Relaxed point defects in Hf5CN4 (R-3m)

Each is one defect in a periodic cell, named by the atoms that it adds and removes. Nearby atoms may have rearranged, and its site needn't be the most stable one. Unless it was free, the lattice is the bulk crystal's, which may come from another functional.

One interstitial Se atom (C7Hf35N28Se), relaxed in r2SCAN with the lattice free:
71
Lattice="-8.0901 -2.8158 0.0138 6.4846 -5.6679 0.0487 24.3036 -4.8537 13.2956" pbc="T T T"
Hf 1.65 -2.769 0.031
Hf 0.032 -5.612 0.064
Hf 3.271 -5.625 0.052
N 0.032 -7.496 1.335
N -1.595 -4.66 1.327
N 1.658 -4.63 1.299
N 4.892 -4.65 1.333
N 0.029 -1.84 1.314
N 3.275 -1.829 1.304
N 3.282 -7.505 1.357
Hf 1.631 -6.488 2.58
Hf 4.925 -6.543 2.608
Hf 8.142 -6.513 2.63
Hf -3.189 -3.724 2.6
Hf 0.029 -3.735 2.599
Hf 3.242 -3.71 2.622
Hf 6.526 -3.735 2.642
N 9.678 -5.618 3.846
N 8.188 -8.462 3.941
N 4.932 -8.413 3.876
N 6.508 -5.634 3.938
N 3.29 -5.514 3.863
N 8.098 -2.768 3.921
N 4.896 -2.737 3.897
Hf 11.159 -4.561 4.998
Hf 6.684 -7.615 5.213
Hf 4.911 -4.52 5.212
Hf 8.091 -4.703 5.332
Hf 8.116 -10.362 5.403
Hf 9.791 -7.557 5.427
Hf 12.984 -7.518 5.408
C 11.384 -6.113 6.218
C 9.714 -3.739 6.619
C 9.736 -9.505 6.711
C 13.011 -9.516 6.721
C 8.169 -6.611 6.663
C 14.598 -6.614 6.689
Se 12.977 -3.814 6.659
C 11.379 -7.099 7.097
Hf 9.81 -5.66 7.915
Hf 14.608 -8.542 8.01
Hf 16.215 -5.694 7.999
Hf 17.656 -8.444 8.123
Hf 13.213 -11.32 8.152
Hf 11.39 -8.772 8.156
Hf 12.995 -5.93 8.158
N 17.864 -10.468 9.427
N 14.694 -10.45 9.441
N 16.196 -7.594 9.447
N 14.599 -4.804 9.389
N 13.018 -7.685 9.492
N 19.463 -7.717 9.477
N 17.831 -4.833 9.472
Hf 25.931 -9.552 10.748
Hf 16.233 -9.547 10.711
Hf 19.482 -9.531 10.713
Hf 22.711 -9.548 10.739
Hf 14.648 -6.691 10.71
Hf 21.105 -6.705 10.743
Hf 17.841 -6.702 10.756
N 19.477 -11.423 12.036
N 17.862 -8.602 12.008
N 21.091 -8.589 12.019
N 24.342 -8.596 12.02
N 19.468 -5.742 11.998
N 22.71 -5.743 11.996
N 22.727 -11.401 12.056
Hf 22.722 -13.298 13.338
Hf 21.101 -10.459 13.318
Hf 19.486 -7.626 13.298
Hf 22.718 -7.626 13.286
